Relaxed structures from a DFT study of these cases:
- an O vacancy with added F near the interface of HfO2/SiO2 on Si0.75Ge0.25(001) strained to Si
- an O vacancy near the interface of HfO2/SiO2 on Si0.75Ge0.25(001) strained to Si

They can include metastable forms and reference structures, such as a clean host or a free molecule. Learned potentials proposed many of the starting structures, and made any amorphous part.

A periodic cell (FGe22H4Hf33O129Si100, charge +1), relaxed in r2SCAN:
289
Lattice="10.8885 0 0 0 10.8885 0 1.0626 -0.3853 38.1647" pbc="T T T"
O 2.835 2.798 0.099
O 8.304 8.167 0.141
Si 4.046 3.89 0.209
Si 9.475 9.296 0.184
Si 1.589 1.776 0.32
Si 1.998 7.082 0.28
Si 4.067 9.419 0.26
Si 7.203 7.004 0.387
Si 7.502 1.828 0.474
Si 9.143 3.601 0.47
Ge 2.826 0.085 1.532
Si 0.243 8.167 1.488
Si 8.517 0.082 1.627
Si 5.677 2.806 1.599
Si 3.072 5.537 1.631
Ge 5.584 8.21 1.616
Ge 8.303 5.415 1.724
Ge 0.061 2.785 1.758
Si 4.29 1.407 2.92
Si 9.805 6.822 2.943
Ge 7.013 9.646 2.95
Ge 1.551 4.247 2.979
Si 1.514 9.556 2.956
Si 6.911 4.125 3.123
Si 4.331 6.843 3.099
Si 9.759 1.328 3.168
Ge 2.925 2.77 4.342
Ge 8.397 8.192 4.333
Si 5.607 0.076 4.36
Si 8.338 2.75 4.421
Si 0.194 5.541 4.423
Si 2.906 8.238 4.359
Si 0.255 -0.01 4.46
Si 5.648 5.512 4.505
Si 6.964 1.402 5.738
Si 1.556 6.893 5.738
Si 1.583 1.406 5.79
Si 4.252 4.14 5.763
Si 9.726 4.135 5.768
Si 7.038 6.869 5.814
Si 4.278 9.589 5.755
Si 9.731 9.555 5.754
Ge 8.344 0.038 7.122
Ge 5.597 2.753 7.135
Ge 2.897 5.519 7.143
Si 2.961 0.086 7.159
Si 0.201 2.773 7.15
Si 8.402 5.507 7.169
Si 5.654 8.241 7.155
Ge 11.058 8.189 7.159
Si 9.722 1.407 8.502
Si 1.541 4.146 8.533
Ge 6.983 4.149 8.529
Si 4.31 6.856 8.514
Ge 1.555 9.614 8.523
Si 4.282 1.415 8.584
Si 9.716 6.843 8.588
Si 6.997 9.585 8.557
Si 5.683 0.082 9.943
Si 11.02 0.053 9.9
Ge 8.339 2.723 9.948
Si 2.938 2.844 9.907
Si 5.611 5.507 9.93
Si 11.099 5.495 9.943
Ge 2.952 8.215 9.926
Si 8.35 8.225 9.936
Si 1.533 1.447 11.123
Si 9.706 4.14 11.245
Si 1.587 6.839 11.312
Si 6.962 6.867 11.262
Si 4.351 9.598 11.259
Si 9.687 9.585 11.335
Si 6.988 1.382 11.433
Si 4.301 4.164 11.364
Ge 2.935 0.144 12.492
Ge 11.036 2.709 12.565
Ge 8.321 5.514 12.671
Si 2.983 5.59 12.742
Ge 5.639 8.217 12.728
Si 11.107 8.228 12.657
Si 8.332 -0.017 12.823
Si 5.663 2.82 12.796
Ge 1.518 4.155 13.893
Si 1.635 9.637 13.875
Si 4.259 1.388 14.03
Si 9.765 6.851 13.96
Si 9.743 1.361 14.067
Si 7.004 4.204 14.21
Si 4.259 6.955 14.239
Ge 7.002 9.475 14.333
Si 2.601 2.542 15.247
Si 0.507 0.213 15.293
Si 8.698 2.999 15.349
Si 10.855 5.295 15.299
Si 3.217 8.808 15.38
Si 5.012 10.482 15.384
Si 5.961 5.921 15.527
O 1.529 1.417 15.734
O 9.801 4.141 15.824
Si 7.353 7.816 16.202
H 0.757 5.903 16.384
O 3.093 3.302 16.581
O 8.193 2.183 16.665
O 11.115 10.285 16.684
H 5.295 0.07 16.764
O 2.38 8.668 16.813
O 5.224 5.482 16.928
O 8.675 7.713 17.153
F 6.252 8.427 17.216
Si 1.161 9.364 17.667
O 6.542 3.566 18.044
Si 2.641 3.334 18.143
Si 7.89 2.677 18.186
O 10.07 5.811 18.228
O 1.119 3.93 18.255
Si 5.374 4.652 18.304
O 11.049 8.243 18.264
Si 9.693 7.372 18.389
O 2.711 1.835 18.72
O 9.285 3.369 18.681
O 3.889 4.172 18.782
O 1.835 10.236 18.848
Si 10.553 4.397 18.873
O 7.429 1.461 19.115
O 5.982 5.56 19.489
Si 2.048 0.727 19.691
O 8.962 7.651 19.826
O 0.579 1.319 20.074
O 6.694 10.03 20.148
Si 7.543 0.512 20.415
O 10.777 4.642 20.436
O 9.148 0.251 20.57
O 2.924 0.516 21.023
Si 6.409 5.153 21.003
Si 10.396 1.02 21.226
O 7.853 4.486 21.241
Si 9.194 7.947 21.414
Hf 6.011 8.763 21.479
O 5.299 4.117 21.607
O 6.406 6.624 21.703
O 10.378 8.911 21.717
O 7.093 1.177 21.806
O 3.264 5.713 21.825
Hf 9.722 4.426 22.033
O 4.16 8.186 22.038
O 10.024 2.383 22.093
O 7.866 8.544 22.242
O 2.863 3.096 22.315
O 9.329 6.544 22.271
O 1.56 7.657 22.299
Si 3.897 4.32 22.358
O 11.042 0.24 22.492
Si 3.023 7.143 22.529
O 5.4 10.239 22.733
Hf 3.148 0.994 22.943
O 11.302 4.788 23.323
Hf 0.698 9.191 23.274
O 2.586 9.914 23.44
Hf 7.586 6.611 23.531
Hf 6.584 0.813 23.697
O 4.905 1.916 23.735
O 1.593 1.776 23.89
O 3.843 4.553 24.015
O 6.476 4.972 23.986
Hf 10.438 1.495 24.133
O 8.866 4.828 24.131
O 8.411 1.942 24.178
O 3.351 7.166 24.204
O 5.881 7.583 24.219
Hf 1.848 3.79 24.344
Hf 4.44 9.159 24.288
O 11.474 7.789 24.812
Hf 10.436 6 24.911
O 10.64 10.553 24.893
O 8.745 7.428 24.968
Hf 5.038 5.883 25.15
O 6.218 10.116 25.052
O 3.71 0.301 25.208
Hf 7.502 3.567 25.183
O 11.002 3.035 25.421
O 1.384 5.442 25.642
O 6.577 1.637 25.706
Hf 4.539 2.163 25.873
O 2.716 2.973 26.066
O 5.585 3.974 26.095
Hf 2.159 7.283 26.173
O 3.714 8.74 26.187
O 6.705 6.234 26.483
O 3.763 5.992 26.673
O 8.598 9.74 26.687
O 9.794 5.961 26.783
Hf 6.814 10.611 26.919
O 1.449 0.741 27.008
Hf 8.297 7.558 26.958
O 1.277 9.084 27.026
Hf 10.518 10.384 26.951
O 7.995 3.724 27.072
Hf 3.015 10.442 27.058
O 9.919 1.418 27.188
Hf 0.937 2.682 27.323
O 4.683 0.86 27.508
O 6.491 8.781 27.716
Hf 6.509 4.886 28.058
O 1.944 6.872 28.233
O 9.971 7.917 28.185
O 7.259 1.1 28.352
O 10.386 3.877 28.367
Hf 8.874 2.458 28.536
O 2.238 3.76 28.483
O 4.901 3.643 28.623
Hf 3.379 5.44 28.657
O 8.022 6.142 28.715
Hf 9.955 5.82 28.915
O 5.224 6.359 29.012
O 2.767 9.689 29.02
O 10.618 10.304 29.035
Hf 0.835 8.481 29.135
Hf 5.591 1.851 29.36
O 0.921 1.835 29.508
Hf 5.761 8.3 29.548
O 7.296 3.437 29.562
O 5.4 10.453 29.815
O 3.724 1.478 30.059
O 11.066 6.91 30.278
O 9.272 1.85 30.436
Hf 2.351 2.939 30.361
O 2.897 5.087 30.544
O 7.381 8.188 30.524
Hf 10.894 0.461 30.744
Hf 3.596 10.333 30.673
O 9.532 4.639 30.894
O 4.394 8.441 31.047
O 0.925 9.335 31.044
O 5.848 2.473 31.396
Hf 7.923 3.215 31.549
O 1.943 0.833 31.763
O 1.048 3.661 31.814
Si 10.571 4.48 32.111
Si 7.706 8.383 32.093
O 3.496 3.355 32.231
O 7.067 4.902 32.226
Hf 11.158 7.842 32.289
O 9.877 0.065 32.439
O 2.385 7.187 32.42
O 9.165 7.82 32.366
O 7.454 9.928 32.476
Hf 2.507 5.16 32.614
Si 4.828 2.576 32.668
O 7.803 1.685 32.797
O 11.226 5.788 32.783
O 6.491 7.566 32.904
O 3.21 9.816 32.861
Si 8.403 0.222 33.08
Si 2.746 0.453 33.148
O 4.258 1.098 33.059
O 4.715 5.918 33.097
Hf 4.049 7.929 33.108
O 9.745 3.566 33.212
Si 6.365 5.914 33.235
O 5.437 3.305 33.998
O 11.2 8.703 34.083
O 1.921 0.765 34.467
O 2.424 5.17 34.583
O 8.256 0.045 34.708
O 7.178 5.82 34.652
Si 9.967 3.421 34.868
O 3.41 7.588 34.975
O 11.495 2.873 35.213
O 8.779 2.494 35.423
O 9.63 4.899 35.418
O 9.254 7.458 35.398
O 3.479 2.534 35.49
Si 5.105 2.788 35.52
Si 10.755 8.125 35.509
Si 1.946 1.955 35.574
Si 8.482 6.048 35.599
Si 2.429 6.429 35.59
Si 7.794 1.226 35.703
O 6.182 1.556 35.673
O 11.815 6.967 35.897
O 5.438 3.791 36.772
O 10.807 9.212 36.757
O 1.847 1.275 37.048
O 2.844 5.862 37.069
O 7.868 5.984 37.109
O 8.111 0.766 37.217
H 5.781 9.609 37.221
H 10.72 3.664 37.329
O 4.013 7.936 37.965

A periodic cell (FGe22H4Hf33O129Si100, charge -1), relaxed in r2SCAN:
289
Lattice="10.8885 0 0 0 10.8885 0 1.0626 -0.3853 38.1647" pbc="T T T"
O 2.843 2.765 0.067
O 8.313 8.134 0.111
Si 4.049 3.862 0.224
Si 9.477 9.271 0.2
Si 1.596 1.749 0.333
Si 1.999 7.061 0.3
Si 4.069 9.39 0.28
Si 7.206 6.983 0.402
Si 7.502 1.802 0.493
Si 9.142 3.572 0.486
Ge 2.83 0.058 1.545
Si 0.244 8.142 1.503
Si 8.517 0.052 1.638
Si 5.677 2.778 1.612
Si 3.073 5.509 1.641
Ge 5.59 8.185 1.629
Ge 8.306 5.393 1.732
Ge 0.07 2.76 1.764
Si 4.295 1.38 2.942
Ge 1.559 4.215 3.001
Si 9.808 6.794 2.966
Si 1.522 9.526 2.976
Ge 7.021 9.616 2.973
Si 6.919 4.097 3.137
Si 4.34 6.811 3.111
Si 9.77 1.298 3.175
Si 5.616 0.047 4.376
Ge 2.933 2.74 4.362
Si 8.35 2.719 4.43
Si 0.204 5.514 4.438
Si 2.916 8.204 4.374
Ge 8.402 8.162 4.354
Si 0.261 -0.037 4.474
Si 5.656 5.481 4.517
Si 1.59 1.375 5.813
Si 6.979 1.374 5.756
Si 4.262 4.113 5.784
Si 9.738 4.103 5.785
Si 7.042 6.837 5.837
Si 1.569 6.859 5.76
Si 9.741 9.527 5.774
Si 4.288 9.557 5.774
Ge 8.357 0.009 7.14
Ge 5.614 2.727 7.144
Si 2.968 0.049 7.175
Si 0.213 2.743 7.171
Ge 2.911 5.485 7.164
Si 8.417 5.479 7.182
Si 5.656 8.207 7.179
Ge 11.073 8.161 7.169
Si 9.739 1.372 8.531
Ge 6.999 4.124 8.546
Si 4.297 1.383 8.591
Si 1.556 4.111 8.563
Si 4.306 6.833 8.553
Si 9.736 6.813 8.603
Si 7.013 9.549 8.576
Ge 1.566 9.577 8.552
Si 5.688 0.044 9.945
Si 11.037 0.013 9.928
Si 2.954 2.791 9.923
Si 5.632 5.485 9.939
Si 8.379 8.2 9.949
Ge 8.353 2.692 9.952
Si 11.124 5.477 9.956
Ge 2.943 8.179 9.972
Si 1.566 1.384 11.164
Si 9.721 4.12 11.242
Si 6.986 6.849 11.275
Si 4.35 9.582 11.285
Si 6.997 1.347 11.425
Si 4.312 4.139 11.361
Si 1.551 6.834 11.391
Si 9.712 9.547 11.381
Ge 11.061 2.685 12.53
Ge 2.919 0.056 12.567
Ge 8.361 5.478 12.635
Si 3.013 5.566 12.738
Ge 5.658 8.202 12.717
Si 8.328 -0.044 12.822
Si 5.669 2.774 12.772
Si 11.108 8.23 12.776
Ge 1.551 4.113 13.882
Si 9.782 1.327 14.034
Si 4.284 1.36 14.044
Si 1.758 9.497 14.048
Si 7.041 4.151 14.143
Si 9.661 6.861 14.094
Si 4.297 6.937 14.223
Ge 6.975 9.49 14.36
Si 2.628 2.515 15.196
Si 10.89 5.246 15.227
Si 0.548 0.185 15.264
Si 8.734 2.975 15.298
Si 6.09 5.941 15.405
Si 5.054 10.505 15.411
Si 7.947 7.586 15.594
O 1.56 1.398 15.733
Si 3.46 8.667 15.735
O 9.832 4.101 15.817
H 0.762 5.864 16.334
O 3.095 3.313 16.538
O 8.172 2.213 16.638
O 11.012 10.377 16.7
H 5.445 0.149 16.75
O 2.179 8.653 16.846
O 5.466 5.506 16.871
F 4.528 8.145 16.927
O 8.527 7.766 17.164
Si 1.038 9.43 17.666
Si 2.651 3.413 18.082
Si 7.907 2.686 18.154
O 6.53 3.53 18.158
O 1.126 4.009 18.239
Si 5.423 4.702 18.246
O 10.036 5.883 18.221
O 10.889 8.376 18.34
Si 9.582 7.432 18.356
O 9.288 3.41 18.661
O 3.901 4.284 18.686
O 2.713 1.942 18.75
Si 10.543 4.459 18.815
O 1.76 10.321 18.832
O 7.519 1.436 19.086
O 5.985 5.6 19.48
Si 2.019 0.803 19.648
O 8.865 7.651 19.839
O 0.56 1.406 20.077
O 6.706 10.035 20.142
Si 7.56 0.518 20.394
O 10.749 4.677 20.402
O 9.154 0.238 20.626
O 2.891 0.554 20.994
Si 6.387 5.155 20.977
Si 10.401 1.045 21.222
O 7.828 4.496 21.262
Si 9.151 7.947 21.406
Hf 6.001 8.748 21.429
O 5.273 4.12 21.589
O 6.368 6.613 21.717
O 10.327 8.913 21.748
O 7.072 1.193 21.778
O 3.241 5.722 21.822
Hf 9.716 4.444 21.988
O 10.014 2.394 22.112
O 4.154 8.192 22.074
O 2.827 3.114 22.309
Si 3.876 4.327 22.341
O 9.309 6.549 22.28
O 1.546 7.673 22.287
O 7.823 8.533 22.253
O 11.076 0.26 22.477
Si 3.003 7.148 22.528
O 5.41 10.219 22.706
Hf 3.107 1.001 22.899
O 11.282 4.799 23.316
Hf 0.681 9.202 23.26
O 2.578 9.926 23.429
Hf 7.557 6.593 23.519
Hf 6.564 0.812 23.656
O 4.873 1.897 23.707
O 1.582 1.79 23.898
O 3.829 4.548 24.005
O 6.451 4.953 23.992
Hf 10.425 1.507 24.118
O 8.844 4.827 24.138
O 8.394 1.931 24.175
O 3.322 7.158 24.204
O 5.859 7.562 24.245
Hf 1.83 3.799 24.332
Hf 4.434 9.15 24.26
O 11.454 7.797 24.804
Hf 10.413 6.007 24.893
O 10.623 10.561 24.881
O 8.716 7.425 24.963
O 6.204 10.113 25.031
O 3.696 0.295 25.219
Hf 7.488 3.56 25.176
Hf 5.018 5.872 25.152
O 10.983 3.038 25.417
O 1.359 5.447 25.635
O 6.55 1.633 25.683
Hf 4.515 2.152 25.846
O 2.699 2.982 26.061
O 5.567 3.965 26.107
Hf 2.14 7.286 26.161
O 3.696 8.737 26.172
O 6.687 6.228 26.491
O 3.74 5.988 26.672
O 8.586 9.738 26.678
O 9.778 5.966 26.776
Hf 8.28 7.552 26.948
Hf 10.507 10.385 26.937
Hf 6.803 10.615 26.892
O 1.438 0.741 27.004
O 1.262 9.085 27.022
Hf 3.007 10.439 27.049
O 7.978 3.717 27.069
O 9.908 1.416 27.183
Hf 0.927 2.682 27.312
O 4.669 0.87 27.504
O 6.47 8.793 27.707
Hf 6.494 4.879 28.057
O 1.929 6.875 28.228
O 9.953 7.917 28.183
O 7.244 1.101 28.335
O 10.373 3.876 28.358
Hf 8.861 2.456 28.529
O 2.221 3.765 28.478
O 4.884 3.654 28.644
Hf 3.365 5.444 28.655
O 8.009 6.134 28.716
Hf 9.942 5.819 28.907
O 5.208 6.367 29.007
O 2.758 9.685 29.019
O 10.607 10.304 29.026
Hf 0.818 8.479 29.13
Hf 5.578 1.847 29.354
O 0.912 1.836 29.505
Hf 5.747 8.307 29.541
O 7.286 3.429 29.56
O 5.389 10.461 29.818
O 3.709 1.477 30.051
O 11.055 6.905 30.27
O 9.262 1.843 30.427
Hf 2.343 2.942 30.355
O 2.88 5.088 30.541
O 7.367 8.188 30.515
Hf 10.885 0.458 30.737
Hf 3.583 10.333 30.673
O 9.526 4.63 30.892
O 4.386 8.443 31.043
O 0.909 9.33 31.039
O 5.838 2.468 31.393
Hf 7.914 3.209 31.548
O 1.932 0.824 31.758
O 1.041 3.652 31.813
Si 10.562 4.47 32.111
Si 7.697 8.376 32.086
O 3.491 3.352 32.223
O 7.058 4.897 32.22
O 9.157 7.811 32.347
Hf 11.151 7.837 32.295
O 9.868 0.061 32.432
O 2.377 7.181 32.416
O 7.45 9.921 32.47
Hf 2.498 5.152 32.618
Si 4.82 2.57 32.668
O 7.794 1.674 32.782
O 11.22 5.781 32.776
O 6.486 7.559 32.898
O 3.196 9.807 32.856
O 4.246 1.087 33.039
Si 8.396 0.215 33.08
Si 2.733 0.446 33.147
O 4.71 5.914 33.092
Hf 4.039 7.922 33.113
O 9.738 3.556 33.21
Si 6.361 5.907 33.237
O 5.43 3.292 33.998
O 11.181 8.697 34.08
O 1.91 0.755 34.464
O 2.427 5.166 34.579
O 7.174 5.812 34.648
O 8.25 0.037 34.703
Si 9.963 3.409 34.874
O 3.402 7.579 34.968
O 11.493 2.86 35.201
O 8.77 2.481 35.407
O 9.623 4.891 35.408
O 9.245 7.447 35.383
O 3.473 2.521 35.469
Si 5.101 2.775 35.529
Si 10.744 8.117 35.516
Si 1.942 1.939 35.584
Si 8.475 6.038 35.61
Si 2.425 6.419 35.601
Si 7.79 1.213 35.714
O 6.177 1.538 35.658
O 11.804 6.949 35.868
O 5.439 3.774 36.773
O 10.809 9.193 36.76
O 1.851 1.254 37.046
O 2.834 5.853 37.07
O 7.863 5.969 37.11
O 8.114 0.754 37.217
H 5.779 9.577 37.233
H 10.696 3.616 37.327
O 4.018 7.906 37.962

A periodic cell (FGe22H4Hf33O129Si100, charge +1), relaxed in HSE06:
289
Lattice="10.8885 0 0 0 10.8885 0 1.0626 -0.3853 38.1647" pbc="T T T"
O 2.842 2.759 0.12
Si 4.047 3.853 0.235
O 8.311 8.136 0.17
Si 9.478 9.264 0.214
Si 1.595 1.74 0.338
Si 1.999 7.06 0.296
Si 4.066 9.391 0.29
Si 7.204 6.98 0.412
Si 7.497 1.798 0.501
Si 9.132 3.562 0.505
Si 0.245 8.132 1.509
Si 8.514 0.047 1.642
Ge 2.825 0.054 1.557
Si 5.674 2.769 1.623
Si 3.068 5.505 1.639
Ge 5.582 8.176 1.638
Ge 8.297 5.384 1.747
Ge 0.06 2.746 1.773
Si 4.293 1.371 2.947
Ge 1.552 4.211 2.994
Si 9.809 6.785 2.965
Si 1.515 9.516 2.978
Ge 7.015 9.612 2.971
Si 6.909 4.086 3.145
Si 4.33 6.799 3.116
Si 9.761 1.286 3.183
Ge 8.399 8.155 4.345
Si 5.609 0.036 4.376
Ge 2.925 2.734 4.354
Si 8.342 2.709 4.428
Si 0.197 5.501 4.436
Si 2.908 8.195 4.37
Si 5.644 5.468 4.519
Si 0.255 10.837 4.474
Si 1.583 1.364 5.801
Si 6.971 1.363 5.75
Si 4.25 4.1 5.784
Si 9.73 4.09 5.777
Si 1.561 6.848 5.751
Si 7.038 6.827 5.821
Si 4.281 9.543 5.766
Si 9.736 9.514 5.772
Ge 8.352 0 7.132
Ge 5.603 2.71 7.138
Si 2.962 0.039 7.159
Si 0.203 2.728 7.154
Ge 2.897 5.477 7.157
Si 8.405 5.468 7.164
Ge 11.064 8.141 7.165
Si 5.653 8.19 7.159
Si 9.733 1.367 8.52
Si 1.534 4.099 8.543
Ge 6.992 4.114 8.529
Si 4.312 6.815 8.535
Ge 1.565 9.564 8.533
Si 4.286 1.364 8.582
Si 9.717 6.792 8.591
Si 7.003 9.531 8.553
Si 5.686 0.02 9.925
Si 11.032 -0.001 9.901
Ge 8.349 2.695 9.941
Si 2.938 2.786 9.89
Si 11.086 5.441 9.941
Si 5.621 5.458 9.93
Ge 2.959 8.17 9.945
Si 8.357 8.181 9.929
Si 1.547 1.391 11.123
Si 4.299 4.106 11.344
Si 9.696 4.106 11.277
Si 1.554 6.801 11.311
Si 6.976 6.822 11.261
Si 9.691 9.538 11.337
Si 4.364 9.56 11.279
Si 6.993 1.335 11.389
Ge 2.955 0.105 12.501
Ge 11.048 2.65 12.535
Si 5.637 2.714 12.748
Si 2.957 5.517 12.685
Ge 8.316 5.477 12.674
Ge 5.676 8.171 12.728
Si 11.1 8.185 12.661
Si 8.341 -0.026 12.784
Ge 1.553 4.058 13.88
Si 1.644 9.593 13.867
Si 9.765 6.824 14.047
Si 4.276 1.321 14.079
Si 9.766 1.311 14.057
Si 6.998 4.063 14.134
Si 4.195 6.926 14.161
Ge 6.999 9.535 14.322
Si 2.629 2.491 15.234
Si 10.912 5.192 15.238
Si 0.54 0.171 15.288
Si 8.711 2.94 15.333
Si 5.712 5.634 15.37
Si 3.24 8.775 15.364
Si 5.039 10.414 15.414
Si 8.364 7.943 15.572
O 1.56 1.365 15.734
O 9.789 4.101 15.779
F 7.067 6.742 15.818
H 0.772 5.815 16.346
O 3.055 3.303 16.569
O 8.172 2.169 16.66
O 11.163 10.23 16.679
H 5.306 -0.056 16.818
O 2.455 8.655 16.822
O 5.189 5.459 16.879
O 8.844 8.012 17.119
Si 1.253 9.374 17.676
O 6.477 3.544 17.998
Si 2.586 3.384 18.12
Si 7.857 2.703 18.161
O 1.068 3.988 18.224
O 10.031 5.9 18.161
Si 5.336 4.645 18.284
O 11.186 8.255 18.343
Si 9.775 7.479 18.38
O 9.223 3.465 18.622
O 2.671 1.913 18.747
O 3.835 4.233 18.748
Si 10.499 4.479 18.82
O 1.933 10.286 18.814
O 7.428 1.507 19.125
O 5.973 5.557 19.445
Si 2.051 0.766 19.69
O 8.995 7.743 19.787
O 11.439 1.276 20.052
O 6.654 10.071 20.132
Si 7.517 0.542 20.414
O 10.711 4.714 20.382
O 9.116 0.268 20.576
O 2.918 0.571 21.024
Si 6.387 5.189 20.979
Si 10.372 1.032 21.218
O 7.821 4.52 21.239
Si 9.187 7.989 21.392
Hf 5.985 8.805 21.479
O 5.267 4.171 21.586
O 6.383 6.666 21.658
O 10.364 8.939 21.744
O 7.066 1.199 21.804
O 3.235 5.76 21.826
Hf 9.704 4.46 22.009
O 4.14 8.224 22.002
O 10.019 2.414 22.057
O 9.302 6.573 22.223
O 7.851 8.57 22.208
O 2.856 3.143 22.327
O 1.549 7.705 22.306
Si 3.878 4.374 22.357
O 11.011 0.271 22.495
Si 3.011 7.193 22.525
O 5.387 10.271 22.745
Hf 3.139 1.034 22.945
O 11.274 4.806 23.31
Hf 0.69 9.232 23.287
O 2.583 9.957 23.44
Hf 7.573 6.647 23.5
Hf 6.573 0.848 23.701
O 4.889 1.943 23.742
O 1.576 1.816 23.87
O 3.832 4.608 24.007
O 6.466 5.018 23.978
Hf 10.429 1.538 24.122
O 8.85 4.867 24.102
O 8.399 1.986 24.164
O 3.348 7.223 24.196
O 5.872 7.621 24.194
Hf 1.838 3.827 24.34
Hf 4.429 9.204 24.304
O 11.458 7.825 24.817
Hf 10.421 6.031 24.9
O 8.729 7.442 24.948
O 10.637 10.606 24.896
Hf 5.035 5.922 25.148
O 6.215 10.155 25.058
O 3.706 0.327 25.221
Hf 7.489 3.61 25.177
O 11.002 3.064 25.418
O 1.374 5.482 25.617
O 6.57 1.677 25.694
Hf 4.533 2.188 25.878
O 2.708 3.002 26.048
O 5.576 4.009 26.08
Hf 2.15 7.314 26.174
O 3.703 8.773 26.193
O 6.696 6.264 26.48
O 3.75 6.027 26.665
O 8.604 9.764 26.685
O 9.784 5.992 26.771
Hf 6.819 -0.253 26.926
O 1.453 0.77 27.016
Hf 8.297 7.579 26.952
O 1.275 9.115 27.034
Hf 10.522 10.424 26.954
O 7.979 3.751 27.068
Hf 3.011 10.467 27.08
O 9.925 1.454 27.2
Hf 0.931 2.707 27.325
O 4.688 0.887 27.507
O 6.506 8.81 27.724
Hf 6.506 4.915 28.056
O 1.938 6.895 28.227
O 9.969 7.927 28.186
O 7.257 1.133 28.345
O 10.381 3.909 28.362
Hf 8.868 2.493 28.541
O 2.241 3.776 28.478
O 4.908 3.668 28.615
Hf 3.373 5.462 28.652
O 8.018 6.171 28.704
Hf 9.951 5.851 28.914
O 5.213 6.387 29.003
O 2.764 9.713 29.036
O 10.618 10.323 29.029
Hf 0.826 8.504 29.139
Hf 5.594 1.877 29.364
O 0.918 1.861 29.516
O 7.294 3.462 29.568
Hf 5.768 8.323 29.556
O 5.402 10.472 29.803
O 3.73 1.501 30.058
O 11.063 6.928 30.274
O 9.263 1.864 30.428
Hf 2.353 2.961 30.363
O 2.895 5.095 30.534
O 7.378 8.205 30.539
Hf 10.89 0.478 30.744
Hf 3.61 10.358 30.683
O 9.54 4.641 30.916
O 0.896 9.35 31.045
O 4.411 8.473 31.057
O 5.853 2.487 31.404
Hf 7.926 3.231 31.56
O 1.945 0.838 31.76
O 1.063 3.679 31.822
Si 10.583 4.486 32.129
Si 7.714 8.4 32.105
O 3.509 3.378 32.222
O 7.073 4.913 32.249
Hf 11.16 7.855 32.304
O 9.879 0.09 32.437
O 2.399 7.204 32.422
O 9.172 7.838 32.365
O 7.466 9.944 32.483
Hf 2.517 5.179 32.616
Si 4.828 2.589 32.672
O 7.814 1.699 32.797
O 11.241 5.801 32.776
O 6.507 7.582 32.919
O 3.213 9.831 32.859
O 4.25 1.111 33.04
Si 8.411 0.239 33.086
Si 2.742 0.465 33.149
O 4.733 5.944 33.105
Hf 4.057 7.944 33.123
O 9.775 3.574 33.238
Si 6.38 5.932 33.253
O 5.426 3.299 34.013
O 11.19 8.7 34.101
O 1.92 0.774 34.466
O 2.441 5.189 34.578
O 8.267 0.053 34.71
O 7.188 5.834 34.668
Si 9.985 3.417 34.894
O 3.422 7.598 34.981
O 11.509 2.87 35.245
O 8.8 2.483 35.433
O 9.629 4.89 35.441
O 9.267 7.445 35.419
O 3.487 2.514 35.504
Si 5.111 2.772 35.537
Si 10.761 8.118 35.531
Si 1.955 1.941 35.597
Si 8.488 6.043 35.625
Si 2.446 6.437 35.598
Si 7.808 1.225 35.717
O 6.198 1.551 35.668
O 11.832 6.968 35.896
O 5.441 3.757 36.799
O 10.812 9.187 36.788
O 1.865 1.243 37.057
O 2.852 5.861 37.071
O 7.87 5.975 37.126
O 8.113 0.764 37.228
H 5.782 9.583 37.253
H 10.692 3.617 37.355
O 4.008 7.917 37.992
